Relaxed crystal structures

LiMgSbO4 (P4122), relaxed in r2SCAN:
{"group": "P4_122", "cell": {"a": 6.08, "c": 8.451}, "sites": [["Sb", "4a", 0, 0.2705, 0], ["Li", "4b", 0.5, 0.2945, 0], ["Mg", "4c", 0.2492, 0.2492, 0.375], ["O", "8d", 0.9811, 0.2284, 0.2357], ["O", "8d", 0.5215, 0.2361, 0.2548]]}

LiMgSbO4 (I-42d), relaxed in r2SCAN:
{"group": "I-42d", "cell": {"a": 8.515, "c": 17.193}, "sites": [["Mg", "4a", 0, 0, 0], ["Mg", "4b", 0, 0, 0.5], ["Mg", "8d", 0.2498, 0.25, 0.125], ["Sb", "16e", 0.6343, 0.1258, 0.0573], ["Li", "16e", 0.8962, 0.378, 0.0736], ["O", "16e", 0.8579, 0.1255, 0.0649], ["O", "16e", 0.6185, 0.3595, 0.072], ["O", "16e", 0.6067, 0.8909, 0.0629], ["O", "16e", 0.6188, 0.1302, 0.9461]]}

CsMg4Sb2O6F7 (P312), relaxed in r2SCAN:
{"group": "P312", "cell": {"a": 5.276, "c": 11.381}, "sites": [["Sb", "1c", "1/3", "2/3", 0], ["Sb", "1e", "2/3", "1/3", 0], ["O", "6l", 0.357, -0.001, 0.0934], ["Mg", "2g", 0, 0, 0.1958], ["F", "6l", 0.2895, 0.3039, 0.2977], ["Mg", "2h", "1/3", "2/3", 0.3295], ["F", "1d", "1/3", "2/3", 0.5], ["Cs", "1f", "2/3", "1/3", 0.5]]}

MgSbF5 (P4/n), relaxed in r2SCAN:
{"group": "P4/n", "origin": 2, "cell": {"a": 6.637, "c": 5.036}, "sites": [["Mg", "2a", 0.25, 0.75, 0], ["Sb", "2c", 0.25, 0.25, 0.3253], ["F", "2c", 0.25, 0.25, 0.9418], ["F", "8g", 0.3427, 0.551, 0.2384]]}

Li6Mg5Sb4O16F4 (I-4), relaxed in r2SCAN:
{"group": "I-4", "cell": {"a": 13.435, "c": 8.638}, "sites": [["Mg", "2a", 0, 0, 0], ["Mg", "2c", 0, 0.5, 0.25], ["Mg", "8g", 0.1963, 0.8923, 0.253], ["Mg", "8g", 0.1492, 0.8085, 0.8788], ["Li", "8g", 0.3985, 0.7857, -0.013], ["Li", "8g", 0.1026, 0.9506, 0.6027], ["Li", "8g", 0.2445, 0.0032, 0.8506], ["Sb", "8g", 0.2911, 0.849, 0.6405], ["Sb", "8g", 0.4535, 0.8884, 0.3826], ["F", "8g", 0.1042, 0.9478, 0.884], ["F", "8g", 0.0905, 0.9485, 0.3716], ["O", "8g", 0.2956, 0.8494, 0.863], ["O", "8g", 0.1548, 0.8051, 0.6382], ["O", "8g", 0.2523, 0.9853, 0.6255], ["O", "8g", 0.4577, 0.9116, 0.1418], ["O", "8g", 0.3135, 0.8501, 0.3854], ["O", "8g", 0.4459, 0.899, 0.6053], ["O", "8g", 0.4968, 0.7552, 0.3681], ["O", "8g", 0.3511, 0.7151, 0.6142]]}

NaMgSbO4 (I-42d), relaxed in r2SCAN:
{"group": "I-42d", "cell": {"a": 8.731, "c": 17.765}, "sites": [["Mg", "4a", 0, 0, 0], ["Mg", "4b", 0, 0, 0.5], ["Mg", "8d", 0.2576, 0.25, 0.125], ["Sb", "16e", 0.6312, 0.1266, 0.0588], ["Na", "16e", 0.8891, 0.3715, 0.0664], ["O", "16e", 0.8489, 0.11, 0.0626], ["O", "16e", 0.6131, 0.3568, 0.0738], ["O", "16e", 0.6027, 0.8946, 0.0643], ["O", "16e", 0.627, 0.1487, 0.951]]}

Mg3Sb2O8 (I-42d), relaxed in r2SCAN:
{"group": "I-42d", "cell": {"a": 8.575, "c": 17.371}, "sites": [["Mg", "4a", 0, 0, 0], ["Mg", "4b", 0, 0, 0.5], ["Sb", "16e", 0.6277, 0.1215, 0.0583], ["Mg", "16e", 0.8841, 0.3773, 0.0654], ["O", "16e", 0.8567, 0.1312, 0.0667], ["O", "16e", 0.6286, 0.3596, 0.0711], ["O", "16e", 0.6071, 0.8899, 0.0614], ["O", "16e", 0.6134, 0.1187, 0.9489]]}

LiMgSbO4 (I-4), relaxed in r2SCAN:
{"group": "I-4", "cell": {"a": 8.536, "c": 17.174}, "sites": [["Mg", "2a", 0, 0, 0], ["Mg", "2b", 0, 0, 0.5], ["Mg", "2c", 0, 0.5, 0.25], ["Mg", "2d", 0, 0.5, 0.75], ["Mg", "8g", 0.884, 0.3741, 0.068], ["Li", "8g", 0.2473, 0.2524, 0.1266], ["Li", "8g", 0.8959, 0.1135, 0.1774], ["Sb", "8g", 0.6312, 0.1248, 0.0598], ["Sb", "8g", 0.6302, 0.3771, 0.1964], ["O", "8g", 0.8576, 0.133, 0.0631], ["O", "8g", 0.8557, 0.3776, 0.1832], ["O", "8g", 0.6289, 0.3602, 0.0699], ["O", "8g", 0.6191, 0.1414, 0.1777], ["O", "8g", 0.6086, 0.8899, 0.0599], ["O", "8g", 0.6056, 0.6095, 0.1864], ["O", "8g", 0.615, 0.1219, 0.9472], ["O", "8g", 0.6195, 0.372, 0.3063]]}

LiMgSbO4 (I-4), relaxed in r2SCAN0:
{"group": "I-4", "cell": {"a": 8.471, "c": 17.047}, "sites": [["Mg", "2a", 0, 0, 0], ["Mg", "2b", 0, 0, 0.5], ["Mg", "2c", 0, 0.5, 0.25], ["Mg", "2d", 0, 0.5, 0.75], ["Mg", "8g", 0.8844, 0.374, 0.0681], ["Li", "8g", 0.2469, 0.2524, 0.1268], ["Li", "8g", 0.8971, 0.1134, 0.1771], ["Sb", "8g", 0.6309, 0.1248, 0.06], ["Sb", "8g", 0.6297, 0.3768, 0.1961], ["O", "8g", 0.8567, 0.133, 0.063], ["O", "8g", 0.8547, 0.3775, 0.1832], ["O", "8g", 0.6283, 0.3595, 0.0704], ["O", "8g", 0.618, 0.1422, 0.1773], ["O", "8g", 0.6078, 0.8909, 0.0601], ["O", "8g", 0.605, 0.6084, 0.1861], ["O", "8g", 0.6147, 0.1222, 0.9477], ["O", "8g", 0.619, 0.3717, 0.3058]]}

NaLiMg2Sb2O8 (I-4), relaxed in r2SCAN:
{"group": "I-4", "cell": {"a": 8.629, "c": 17.606}, "sites": [["Mg", "2a", 0, 0, 0], ["Mg", "2b", 0, 0, 0.5], ["Mg", "2c", 0, 0.5, 0.25], ["Mg", "2d", 0, 0.5, 0.75], ["Mg", "8g", 0.8835, 0.3755, 0.0659], ["Li", "8g", 0.2487, 0.2544, 0.1277], ["Na", "8g", 0.8868, 0.124, 0.1844], ["Sb", "8g", 0.6301, 0.1241, 0.0575], ["Sb", "8g", 0.6299, 0.3763, 0.1901], ["O", "8g", 0.8545, 0.1348, 0.0583], ["O", "8g", 0.854, 0.3895, 0.1785], ["O", "8g", 0.6283, 0.3588, 0.0679], ["O", "8g", 0.6138, 0.1416, 0.1728], ["O", "8g", 0.6079, 0.891, 0.0579], ["O", "8g", 0.6031, 0.6067, 0.1816], ["O", "8g", 0.6142, 0.121, 0.9477], ["O", "8g", 0.6315, 0.3543, 0.2968]]}

NaLi3Mg4Sb4O16 (C2), relaxed in r2SCAN:
{"group": "I2", "cell": {"a": 8.595, "b": 17.408, "c": 8.605, "beta": 89.84}, "sites": [["Mg", "2a", 0, 0, 0], ["Mg", "2a", 0, 0.4993, 0], ["Mg", "2b", 0.5, 0.252, 0], ["Mg", "2b", 0.5, 0.7514, 0], ["Mg", "4c", 0.3753, 0.0671, 0.8807], ["Mg", "4c", 0.1138, 0.9331, 0.373], ["Na", "4c", 0.2521, 0.1277, 0.2436], ["Li", "4c", 0.7524, 0.8759, 0.2526], ["Li", "4c", 0.112, 0.18, 0.896], ["Li", "4c", 0.1038, 0.8228, 0.1127], ["Sb", "4c", 0.127, 0.0598, 0.6297], ["Sb", "4c", 0.3685, 0.9388, 0.1211], ["Sb", "4c", 0.3759, 0.1992, 0.6306], ["Sb", "4c", 0.3713, 0.81, 0.3803], ["O", "4c", 0.1325, 0.0642, 0.8558], ["O", "4c", 0.1427, 0.9374, 0.1314], ["O", "4c", 0.3823, 0.1826, 0.8542], ["O", "4c", 0.1454, 0.8191, 0.3804], ["O", "4c", 0.3611, 0.0713, 0.626], ["O", "4c", 0.3681, 0.9329, 0.3567], ["O", "4c", 0.1422, 0.1774, 0.6159], ["O", "4c", 0.3802, 0.8231, 0.143], ["O", "4c", 0.8944, 0.0575, 0.6061], ["O", "4c", 0.392, 0.9376, 0.8891], ["O", "4c", 0.6061, 0.1938, 0.6016], ["O", "4c", 0.3949, 0.8235, 0.6093], ["O", "4c", 0.1235, 0.9485, 0.6153], ["O", "4c", 0.39, 0.0486, 0.1137], ["O", "4c", 0.3694, 0.3077, 0.6236], ["O", "4c", 0.3912, 0.7028, 0.382]]}

Na4Li5Mg6GaSb8O32 (I-4), relaxed in r2SCAN:
{"group": "I-4", "cell": {"a": 8.66, "c": 17.623}, "sites": [["Mg", "2a", 0, 0, 0], ["Mg", "2b", 0, 0, 0.5], ["Ga", "2c", 0, 0.5, 0.25], ["Li", "2d", 0, 0.5, 0.75], ["Mg", "8g", 0.8846, 0.3753, 0.0639], ["Na", "8g", 0.2371, 0.2511, 0.125], ["Li", "8g", 0.8886, 0.1015, 0.1807], ["Sb", "8g", 0.6312, 0.1243, 0.0634], ["Sb", "8g", 0.6307, 0.3822, 0.1921], ["O", "8g", 0.8577, 0.1329, 0.0632], ["O", "8g", 0.8618, 0.4021, 0.1818], ["O", "8g", 0.6345, 0.362, 0.0691], ["O", "8g", 0.6335, 0.1511, 0.1767], ["O", "8g", 0.6047, 0.8939, 0.0629], ["O", "8g", 0.5995, 0.6083, 0.1824], ["O", "8g", 0.6094, 0.1159, 0.9548], ["O", "8g", 0.6194, 0.3897, 0.2981]]}

NaLi3Mg4Sb4O16 (I-42d), relaxed in r2SCAN:
{"group": "I-42d", "cell": {"a": 8.609, "c": 17.444}, "sites": [["Li", "4a", 0, 0, 0], ["Na", "4b", 0, 0, 0.5], ["Li", "8d", 0.2451, 0.25, 0.125], ["Sb", "16e", 0.6342, 0.1238, 0.0595], ["Mg", "16e", 0.8839, 0.375, 0.0667], ["O", "16e", 0.8591, 0.1307, 0.0662], ["O", "16e", 0.6373, 0.3559, 0.0737], ["O", "16e", 0.6054, 0.8899, 0.0612], ["O", "16e", 0.6157, 0.1207, 0.9484]]}

NaLi3Mg4Sb4O16 (C2), relaxed in r2SCAN:
{"group": "C2", "cell": {"a": 8.694, "b": 8.671, "c": 8.611, "beta": 90.5}, "sites": [["Na", "2a", 0, 0, 0], ["Li", "2b", 0, 0.4904, 0.5], ["Li", "4c", 0.246, 0.2425, 0.2513], ["Mg", "4c", 0.1182, 0.1264, 0.6221], ["Mg", "4c", 0.1202, 0.3621, 0.8728], ["Sb", "4c", 0.1272, 0.611, 0.1302], ["Sb", "4c", 0.1318, 0.8727, 0.3788], ["O", "4c", 0.1061, 0.8721, 0.6108], ["O", "4c", 0.1081, 0.614, 0.8935], ["O", "4c", 0.115, 0.3873, 0.1199], ["O", "4c", 0.1159, 0.0966, 0.381], ["O", "4c", 0.1259, 0.6352, 0.3641], ["O", "4c", 0.1314, 0.8457, 0.1477], ["O", "4c", 0.1453, 0.3606, 0.6263], ["O", "4c", 0.1525, 0.1316, 0.8581]]}
